Relaxed structures: R-3m RbLaS2(0001) on R-3c Al2O3(0001)

4 cells of RbLaS2(0001) on 3 of Al2O3(0001), with [11-20] along [10-10]; the film is strained by −4.2% and −4.2% in the plane and +3.5% along its normal. The learned potential PET-MAD placed the film on the substrate, for up to three pairs of terminations. DFT then relaxed up to 6 Å on each side of the interface, with the rest of the substrate held and the rest of the film rigid, and the same atoms of each slab alone.

The interface (48 Al, 12 La, 72 O, 12 Rb and 24 S atoms), relaxed in r2SCAN+rVV10:
168
Lattice="0 8.2256 0 -7.1236 -4.1128 0 0 0 53.76" pbc="T T F"
Al -2.374 -1.37 6.614
Al -4.748 2.742 6.614
Al 0.001 2.742 6.614
O -6.32 -2.845 6.807
O -4.053 -1.332 6.806
O -6.249 0.062 6.807
O -1.5 0.062 6.807
O -3.945 1.268 6.807
O -6.427 2.781 6.806
O -1.678 2.781 6.806
O -3.874 4.175 6.807
O -1.571 5.381 6.807
Al -2.374 1.37 7.689
Al -4.749 5.483 7.689
Al 0 5.483 7.689
Al -4.749 0 7.953
Al 0 0 7.953
Al -2.374 4.112 7.953
O -5.489 -1.463 8.953
O -3.112 0.089 8.954
O -5.646 1.371 8.954
O -0.896 1.371 8.954
O -3.115 2.649 8.953
O -5.486 4.202 8.954
O -0.737 4.202 8.954
O -3.271 5.484 8.954
O -0.74 6.762 8.953
Al -4.749 2.741 9.828
Al 0 2.741 9.828
Al -2.374 6.854 9.828
Al -4.749 -2.742 10.285
Al -2.375 1.371 10.285
Al 0 5.484 10.285
O -6.396 -2.631 11.131
O -3.829 -1.371 11.131
O -6.396 -0.111 11.131
O -1.647 -0.111 11.131
O -4.022 1.482 11.131
O -6.203 2.742 11.131
O -1.454 2.742 11.131
O -4.022 4.001 11.131
O -1.647 5.595 11.131
Al -4.749 0 11.969
Al 0 0 11.969
Al -2.374 4.113 11.969
Al -2.374 -1.371 12.451
Al -4.749 2.742 12.451
Al 0 2.742 12.451
O -5.476 -1.259 13.289
O -3.295 0 13.289
O -5.476 1.26 13.289
O -0.727 1.259 13.289
O -3.102 2.853 13.289
O -5.669 4.113 13.289
O -0.92 4.113 13.289
O -3.102 5.372 13.289
O -0.727 6.966 13.289
Al -4.749 -2.742 14.127
Al -2.374 1.371 14.127
Al 0 5.484 14.127
Al -4.749 0 14.61
Al 0 0 14.61
Al -2.374 4.113 14.61
O -6.203 -2.742 15.448
O -4.022 -1.482 15.448
O -6.396 0.111 15.448
O -1.647 0.111 15.448
O -3.829 1.371 15.448
O -6.396 2.63 15.448
O -1.647 2.631 15.448
O -4.022 4.224 15.448
O -1.454 5.484 15.448
Al -2.374 -1.371 16.286
Al -4.749 2.742 16.286
Al 0 2.742 16.286
Al -4.749 -2.742 16.769
Al -2.374 1.371 16.769
Al 0 5.484 16.769
O -5.669 -1.371 17.607
O -3.102 -0.111 17.607
O -5.476 1.482 17.607
O -0.727 1.482 17.607
O -3.295 2.742 17.607
O -5.476 4.001 17.607
O -0.727 4.001 17.607
O -3.102 5.595 17.607
O -0.92 6.855 17.607
Al -4.764 0.028 18.481
Al -7.094 4.115 18.48
Al -2.391 4.084 18.467
Al -2.373 6.854 18.788
Al -4.753 2.742 18.939
Al -7.118 -1.371 18.964
O -6.391 -2.865 19.774
O -3.919 -1.302 19.841
O -1.539 -0.055 19.837
O -6.194 0.009 19.778
O -4.014 1.285 19.79
O -6.387 2.835 19.797
O -1.66 2.856 19.773
O -3.849 4.104 19.794
O -1.654 5.476 19.84
Al -2.373 1.41 20.828
Al -4.784 -2.756 20.863
Al -7.099 1.359 20.855
Al -7.118 -4.083 21.111
Al -4.791 -0.004 21.116
Al -2.352 4.079 21.084
Al -2.393 -1.375 21.304
O -5.49 -1.417 21.936
O -3.166 0.082 21.859
O -0.831 1.393 21.921
O -0.756 4.146 21.918
O -3.231 5.437 21.876
O -0.753 6.823 21.914
O -5.626 1.319 21.997
O -3.079 2.708 22.013
O -5.563 4.207 21.994
Al -4.759 2.747 22.225
Al -7.074 -1.364 22.673
Rb -1.982 0.435 24.161
Rb -1.851 5.216 24.158
S -0.095 2.784 25.112
S -4.026 0.796 26.318
S -3.976 4.924 26.292
S -0.519 6.962 26.29
La -6.42 -3.258 27.525
La -6.429 0.766 27.603
La -2.943 2.857 27.791
La -2.866 -1.253 27.909
S -5.306 2.866 29.226
S -5.335 -1.267 29.333
S -1.589 0.866 29.344
S -1.614 4.853 29.372
Rb -4.066 0.799 31.638
Rb -0.504 2.856 31.638
Rb -4.066 4.912 31.638
Rb -0.504 6.968 31.638
S -6.441 -3.312 33.958
S -2.879 -1.256 33.958
S -6.441 0.8 33.958
S -2.879 2.857 33.958
La -5.253 -1.257 35.575
La -1.692 0.799 35.575
La -5.253 2.856 35.575
La -1.692 4.912 35.575
S -4.066 0.8 37.192
S -0.504 2.856 37.192
S -4.066 4.912 37.192
S -0.504 6.969 37.192
Rb -6.44 -3.314 39.51
Rb -2.878 -1.257 39.51
Rb -6.44 0.799 39.51
Rb -2.878 2.856 39.51
S -5.235 -1.256 41.781
S -1.715 0.801 41.787
S -5.235 2.857 41.781
S -1.715 4.914 41.787
La -4.085 0.797 43.43
La -0.491 2.855 43.375
La -4.085 4.91 43.43
La -0.491 6.968 43.375
S -6.455 -3.312 44.99
S -2.862 -1.258 45.023
S -6.455 0.801 44.99
S -2.862 2.855 45.023
Rb -1.677 0.795 47.041
Rb -1.677 4.907 47.041

The strained slab of R-3m RbLaS2(0001) alone (12 La, 12 Rb and 24 S atoms), relaxed in r2SCAN+rVV10:
48
Lattice="0 8.2256 0 -7.1236 -4.1128 0 0 0 36" pbc="T T F"
Rb -1.863 0.762 6.539
Rb -1.869 4.875 6.54
S -0.661 2.819 8.501
S -0.661 6.931 8.501
S -4.182 0.763 8.558
S -4.184 4.875 8.56
La -6.559 -3.351 10.11
La -6.558 0.761 10.109
La -3.03 -1.295 10.178
La -3.03 2.818 10.179
S -5.416 -1.296 11.749
S -5.416 2.817 11.749
S -1.802 0.761 11.762
S -1.801 4.874 11.761
Rb -4.201 0.761 14.065
Rb -0.639 2.817 14.065
Rb -4.201 4.873 14.065
Rb -0.639 6.93 14.065
S -6.576 -3.351 16.385
S -3.015 -1.295 16.385
S -6.576 0.762 16.385
S -3.015 2.818 16.385
La -5.389 -1.296 18.002
La -1.827 0.761 18.002
La -5.389 2.817 18.002
La -1.827 4.874 18.002
S -4.201 0.761 19.619
S -0.639 2.817 19.619
S -4.201 4.874 19.619
S -0.639 6.93 19.619
Rb -6.576 -3.352 21.938
Rb -3.014 -1.296 21.938
Rb -6.576 0.761 21.938
Rb -3.014 2.817 21.938
S -5.37 -1.295 24.208
S -1.85 0.763 24.214
S -5.37 2.818 24.208
S -1.85 4.876 24.214
La -0.626 2.817 25.802
La -0.626 6.929 25.802
La -4.221 0.758 25.857
La -4.221 4.871 25.857
S -6.59 -3.351 27.417
S -2.997 -1.297 27.45
S -6.59 0.762 27.417
S -2.997 2.816 27.45
Rb -1.812 0.756 29.468
Rb -1.812 4.869 29.468
